Relaxed surfaces of As2Te2Se (R-3m)

Miller indices refer to the conventional cell with roughly a = 4.0 Å, c = 31.2 Å. A slab's termination, or an adsorbate's site, needn't be the most stable one. Unless it was free, the lattice is the bulk crystal's, which may come from another functional.

A (0001) slab (2 As, 1 Se and 2 Te atoms), relaxed in RPBE:
5
Lattice="3.8876 0 0 -1.9438 3.3668 0 0 0 20.8746" pbc="T T F"
Te 0 0 7.012
As 1.944 1.122 8.69
Se 0 2.245 10.437
As 0 0 12.184
Te 1.944 1.122 13.862

A (0001) slab (4 As, 2 Se and 4 Te atoms), relaxed in r2SCAN+D4:
10
Lattice="3.954 0 0 -1.977 3.4243 0 0 0 30.7333" pbc="T T F"
Te 0 0 7.15
As 1.977 1.141 8.762
Se 0 2.283 10.432
As 0 0 12.095
Te 1.977 1.141 13.716
Te 0 2.283 17.017
As 0 0 18.638
Se 1.977 1.141 20.301
As 0 2.283 21.971
Te 0 0 23.583

A (01-18) slab (12 As, 6 Se and 12 Te atoms), relaxed in r2SCAN+D4:
30
Lattice="3.954 0 0 0 13.4729 0 0 0 27.9427" pbc="T T F"
Te 0 4.703 7.102
As 1.977 6.736 7.49
Se 0 8.775 7.582
As 1.977 11.233 7.912
Te 0 13.045 7.959
Te 1.977 2.336 9.61
As 0 4.216 9.709
Se 1.977 6.5 9.86
As 0 8.614 10.001
Te 1.977 10.555 10.475
Te 0 0.197 12.189
As 1.977 2.21 12.605
Se 0 4.156 12.765
As 1.977 6.448 13.174
Te 0 8.314 13.267
Te 1.977 11.218 14.676
As 0 13.084 14.769
Se 1.977 1.902 15.177
As 0 3.849 15.338
Te 1.977 5.861 15.754
Te 0 8.977 17.467
As 1.977 10.917 17.941
Se 0 13.031 18.082
As 1.977 1.842 18.234
Te 0 3.723 18.333
Te 1.977 6.487 19.984
As 0 8.298 20.031
Se 1.977 10.757 20.361
As 0 12.795 20.453
Te 1.977 1.356 20.841

A (12-35) slab (18 As, 9 Se and 18 Te atoms), relaxed in r2SCAN+D4:
45
Lattice="10.4613 0 0 -0.7472 10.1386 0 0 0 24.6659" pbc="T T F"
Te 1.385 2.51 7.124
Se 5.271 9.144 7.296
As 3.456 0.829 7.36
Te 9.941 5.582 7.478
As 7.814 7.186 7.561
Te 8.1 2.17 8.265
Se 1.607 9.056 8.27
As 10.336 0.791 8.425
As 3.913 7.541 8.497
Te 6.068 5.443 8.648
As 6.766 0.135 9.39
Se 8.273 8.384 9.551
Te 4.482 1.77 9.653
As 0.044 6.433 9.916
Te 2.232 4.916 10.028
Se 4.385 8.172 10.783
Te 0.655 1.458 10.915
As 2.176 9.894 10.899
As 6.706 6.241 11.091
Te 8.97 4.73 11.358
Te 7.482 1.245 12.237
As 2.972 6.139 12.256
Se 0.747 7.936 12.333
Te 5.221 4.488 12.429
As 8.984 9.732 12.41
Te 3.733 1.003 13.308
As 5.25 9.631 13.575
Te 1.586 4.275 13.751
As 9.779 5.977 13.767
Se 7.571 7.699 13.883
Te 0.01 0.817 14.638
As 1.45 9.439 14.75
Te 8.221 3.963 15.013
Se 3.682 7.487 15.114
As 5.937 5.598 15.276
Te 6.635 0.29 16.018
As 2.367 4.942 16.241
As 8.043 8.33 16.169
Te 4.603 3.563 16.4
Se -0.113 6.816 16.396
As 4.142 8.686 17.105
Te 2.762 0.151 17.188
As 9.247 4.904 17.306
Se 6.685 6.727 17.37
Te 0.856 3.223 17.541

A (12-35) slab (26 As, 13 Se and 26 Te atoms), relaxed in r2SCAN+D4:
65
Lattice="10.4613 0 0 -0.7472 10.1386 0 0 0 29.7244" pbc="T T F"
Te 1.363 2.461 7.125
Se 5.263 9.093 7.329
As 3.438 0.771 7.41
Te 9.911 5.563 7.447
As 7.775 7.195 7.6
Te 8.094 2.135 8.231
Se 1.559 9.06 8.381
As 10.347 0.806 8.496
As 4.003 7.404 8.567
Te 6.058 5.432 8.653
As 6.756 0.127 9.401
Se 8.259 8.351 9.621
Te 4.497 1.773 9.665
As 0.111 6.31 9.847
Te 2.296 4.84 10.007
Se 4.427 8.125 10.838
As 2.16 9.901 10.923
Te 0.707 1.521 10.996
As 6.747 6.41 11.167
Te 8.936 4.706 11.31
Te 7.47 1.251 12.232
As 2.998 6.111 12.319
Se 0.804 7.97 12.335
As 8.921 9.769 12.356
Te 5.249 4.497 12.47
Te 3.727 0.914 13.414
Se 7.492 7.614 13.559
As 5.236 9.555 13.597
Te 1.524 4.258 13.74
As 9.627 6.005 13.658
Te 0.032 0.602 14.702
As 1.559 9.001 14.682
Se 3.736 7.385 14.862
Te 8.187 4.029 15.023
As 5.913 5.769 15.042
Te 6.695 0.373 15.984
As 2.236 5.215 16.127
As 8.306 8.765 16.066
Se -0.02 7.156 16.165
Te 4.493 3.718 16.31
Te 2.971 0.135 17.255
As 9.013 5.001 17.368
Se 6.669 6.8 17.39
As 4.475 8.659 17.405
Te 0.749 3.381 17.492
Te 8.998 10.064 18.414
As 0.726 8.36 18.557
Te 7.513 3.11 18.729
As 5.312 4.869 18.802
Se 3.046 6.645 18.886
Te 5.176 9.93 19.718
As 7.362 8.46 19.878
Te 3.723 2.859 20.059
Se 9.674 6.419 20.104
As 1.463 4.504 20.323
Te 1.415 9.338 21.072
As 8.333 3.825 21.228
As 3.469 7.366 21.157
Se 5.914 5.71 21.344
Te 0.125 2.496 21.494
As -0.302 7.575 22.124
As 4.782 3.861 22.315
Te 8.023 9.207 22.278
Se 2.21 5.677 22.396
Te 6.856 2.17 22.599

A (10-14) slab (10 As, 5 Se and 10 Te atoms), relaxed in r2SCAN+D4:
25
Lattice="3.954 0 0 0 10.908 0 0 0 29.4477" pbc="T T F"
As 0 5.731 7.558
Te 1.977 0.67 8.05
Se 0 7.869 8.48
Te 1.977 4.554 8.994
As 0 10.887 9.702
As 1.977 7.135 10.33
Te 0 2.152 11.323
Se 1.977 9.372 11.574
Te 0 6.006 11.985
As 1.977 1.163 13.078
As 0 8.467 13.237
Te 1.977 3.478 14.432
Se 0 0 14.724
Te 1.977 7.43 15.016
As 0 2.441 16.21
As 1.977 9.745 16.369
Te 0 4.902 17.462
Se 1.977 1.536 17.874
Te 0 8.756 18.125
As 1.977 3.773 19.118
As 0 0.021 19.746
Te 1.977 6.354 20.454
Se 0 3.039 20.967
Te 1.977 10.238 21.398
As 0 5.177 21.89

A (0 1 -1 11) slab (12 As, 6 Se and 12 Te atoms), relaxed in r2SCAN+D4:
30
Lattice="3.954 0 0 1.977 15.9932 0 0 0 27.1925" pbc="T T F"
Te 3.954 3.939 7.117
As 1.977 5.861 7.812
Se 3.954 7.879 8.241
As 1.977 10.247 8.936
Te 3.954 12.018 9.246
Te 1.977 1.252 9.25
As 3.954 3.112 9.681
Se 1.977 5.25 10.126
As 3.954 7.347 10.603
Te 1.977 14.723 11.344
Te 1.977 9.169 11.388
As 1.977 0.673 12.048
Se 3.954 2.527 12.531
As 1.977 4.696 13.386
Te 3.954 11.894 13.434
Te 3.954 6.514 13.759
As 1.977 13.713 13.807
Se 3.954 15.882 14.661
As 3.954 1.742 15.144
Te 1.977 3.686 15.848
Te 1.977 9.24 15.804
As 3.954 11.062 16.59
Se 1.977 13.158 17.067
As 3.954 15.297 17.511
Te 3.954 1.164 17.942
Te 3.954 6.391 17.947
As 1.977 8.162 18.256
Se 3.954 10.53 18.951
As 1.977 12.548 19.381
Te 3.954 14.47 20.076

A (0 1 -1 11) slab (18 As, 9 Se and 18 Te atoms), relaxed in r2SCAN+D4:
45
Lattice="3.954 0 0 1.977 15.9932 0 0 0 33.5557" pbc="T T F"
Te 3.955 3.951 7.069
As 1.978 5.83 7.795
Se 3.955 7.887 8.271
As 1.978 10.232 9.04
Te 1.978 1.234 9.198
Te 3.955 11.996 9.453
As 3.955 3.093 9.668
Se 1.978 5.203 10.109
As 3.955 7.3 10.603
Te 1.978 14.675 11.349
Te 1.978 9.094 11.445
As 1.978 0.618 11.95
Se 3.955 2.514 12.457
As 1.978 4.591 13.304
Te 3.954 11.969 13.504
Te 3.955 6.416 13.764
As 1.978 13.88 13.993
Se 3.955 15.836 14.601
As 3.954 1.735 15.172
Te 1.977 9.34 15.664
Te 1.978 3.642 15.799
As 3.955 11.261 16.18
Se 1.977 13.169 16.778
As 3.953 15.076 17.376
Te 3.953 6.702 17.756
Te 3.954 1.004 17.891
As 1.977 8.609 18.384
Se 3.953 10.502 18.955
As 1.976 12.458 19.563
Te 1.976 3.928 19.792
Te 3.954 14.368 20.052
As 3.953 5.753 20.252
Se 1.976 7.83 21.098
As 3.953 9.726 21.606
Te 3.953 1.25 22.111
Te 1.976 11.662 22.207
As 1.976 3.044 22.952
Se 3.953 5.141 23.447
As 1.976 7.251 23.887
Te 3.953 14.341 24.103
Te 3.953 9.11 24.357
As 3.953 0.112 24.515
Se 1.976 2.457 25.285
As 3.953 4.514 25.761
Te 1.976 6.393 26.487

A (12-32) slab (18 As, 9 Se and 18 Te atoms), relaxed in r2SCAN+D4:
45
Lattice="10.4613 0 0 -4.4834 9.944 0 0 0 25.7243" pbc="T T F"
Te 8.823 3.366 7.097
As 0.458 1.8 7.551
Se -1.458 9.884 7.719
Te 5.102 3.13 8.235
As 1.111 7.971 8.217
Te 3.225 6.362 8.334
As 7.337 1.764 8.588
Se 5.354 9.918 8.643
As -2.789 8.402 9.077
Te -0.617 6.379 9.549
As 3.75 1.324 9.676
Te 1.474 2.971 9.766
Se 1.559 9.414 10.047
As 3.795 7.518 10.649
Te 8.122 2.788 10.942
Te 5.951 5.973 10.937
As -0.079 1.084 11.164
Se -2.36 9.3 11.277
As -0.02 7.538 11.85
Te 2.243 6.032 12.291
Te 4.471 2.73 12.388
As 6.742 1.164 12.718
Se 4.483 9.27 12.862
As 6.708 7.432 13.006
Te -1.482 5.866 13.336
Te 0.746 2.564 13.433
As 3.009 1.058 13.874
Se 0.865 9.24 14.447
As 3.068 7.512 14.56
Te 7.499 2.623 14.787
Te 5.328 5.809 14.783
As 9.655 1.079 15.075
Se -3.054 9.126 15.677
Te 1.515 5.626 15.958
As -0.761 7.272 16.048
Te 3.606 2.217 16.175
As 5.778 0.195 16.647
As 6.113 6.833 17.136
Se 3.613 8.622 17.081
Te -0.236 2.234 17.391
As 1.878 0.626 17.508
Te -2.113 5.466 17.489
Se -0.037 8.657 18.006
As 2.531 6.797 18.173
Te 4.628 5.23 18.627

A (01-15) slab (10 As, 5 Se and 10 Te atoms), relaxed in r2SCAN+D4:
25
Lattice="3.954 0 0 1.977 11.4328 0 0 0 26.8065" pbc="T T F"
Te 1.976 8.772 6.989
As 3.952 6.982 7.277
Se 1.978 4.576 7.473
As 3.953 2.506 7.829
Te 1.977 0.487 7.896
As 1.976 4.949 9.865
Te 3.955 6.903 9.936
Se 3.955 2.807 10.209
As 1.978 0.76 10.647
Te 1.976 10.249 10.812
Te 1.973 5.272 13.079
As 3.953 3.373 13.328
Se 1.977 1.177 13.403
As 1.978 10.413 13.479
Te 3.958 8.515 13.728
Te 3.955 3.538 15.994
As 1.976 1.593 16.16
Se 1.976 10.979 16.597
Te 1.975 6.884 16.87
As 3.955 8.837 16.942
Te 1.976 1.866 18.911
As 1.978 11.28 18.978
Se 3.953 9.211 19.334
As 1.979 6.805 19.53
Te 3.955 5.014 19.818

A (11-29) slab (28 As, 14 Se and 28 Te atoms), relaxed in r2SCAN+D4:
70
Lattice="11.6025 0 0 1.3475 13.6306 0 0 0 26.1336" pbc="T T F"
Te 8.946 12.792 7.078
Se 12.9 13.491 7.109
Te 7.897 6.068 7.24
As 9.484 0.929 7.866
As 1.679 2.436 8.087
As 9.559 7.961 8.181
As 2.242 9.101 8.239
Se 11.234 3.505 8.642
Te 3.922 11.111 8.583
Se 11.827 10.247 8.721
Te 6.765 2.693 8.792
Te 3.329 4.456 8.806
Te 7.484 9.516 8.814
As 1.762 12.507 9.291
As 8.94 11.677 9.431
As 8.063 4.852 9.523
As 1.212 5.653 9.74
Se 9.593 0.27 10.212
Se 10.082 7.075 10.332
Te 1.942 1.013 10.355
Te 6.855 13.029 10.438
Te 2.637 7.863 10.61
Te 6.127 6.322 10.663
As 11.163 2.284 11.088
As 7.183 1.664 11.276
As 11.813 9.287 11.321
As 8.036 8.474 11.661
Te 1.277 4.478 12.145
Se 8.859 3.579 12.187
Se 9.597 10.464 12.195
Te 1.94 11.224 12.238
Te 4.935 2.901 12.302
Te 5.626 9.766 12.417
As 7.007 12.008 12.915
As 6.367 5.083 12.978
As 10.775 5.84 13.156
As 11.482 12.545 13.219
Te 11.515 1.156 13.717
Te 12.206 8.021 13.832
Se 7.545 0.458 13.939
Se 8.282 7.343 13.947
Te 4.946 13.328 13.895
Te 4.261 6.445 13.989
As 9.105 2.448 14.472
As 5.329 1.635 14.812
As 9.959 9.258 14.858
As 5.978 8.639 15.046
Te 2.902 3.059 15.523
Te 11.015 4.6 15.47
Te 11.634 11.524 15.696
Se 7.059 3.847 15.801
Te 3.597 9.91 15.779
Se 7.548 10.653 15.921
As 4.327 5.269 16.393
As 9.079 6.07 16.611
As 9.549 12.876 16.703
As 5.125 12.046 16.842
Te 9.657 1.406 17.319
Te 2.21 6.466 17.328
Te 10.376 8.23 17.341
Se 5.314 0.675 17.412
Se 5.907 7.417 17.492
Te 2.964 13.442 17.55
As 3.296 1.821 17.895
As 7.582 2.961 17.953
As 3.86 8.486 18.046
As 7.658 9.993 18.267
Te 9.244 4.854 18.894
Se 5.588 11.061 19.025
Te 9.543 11.761 19.056
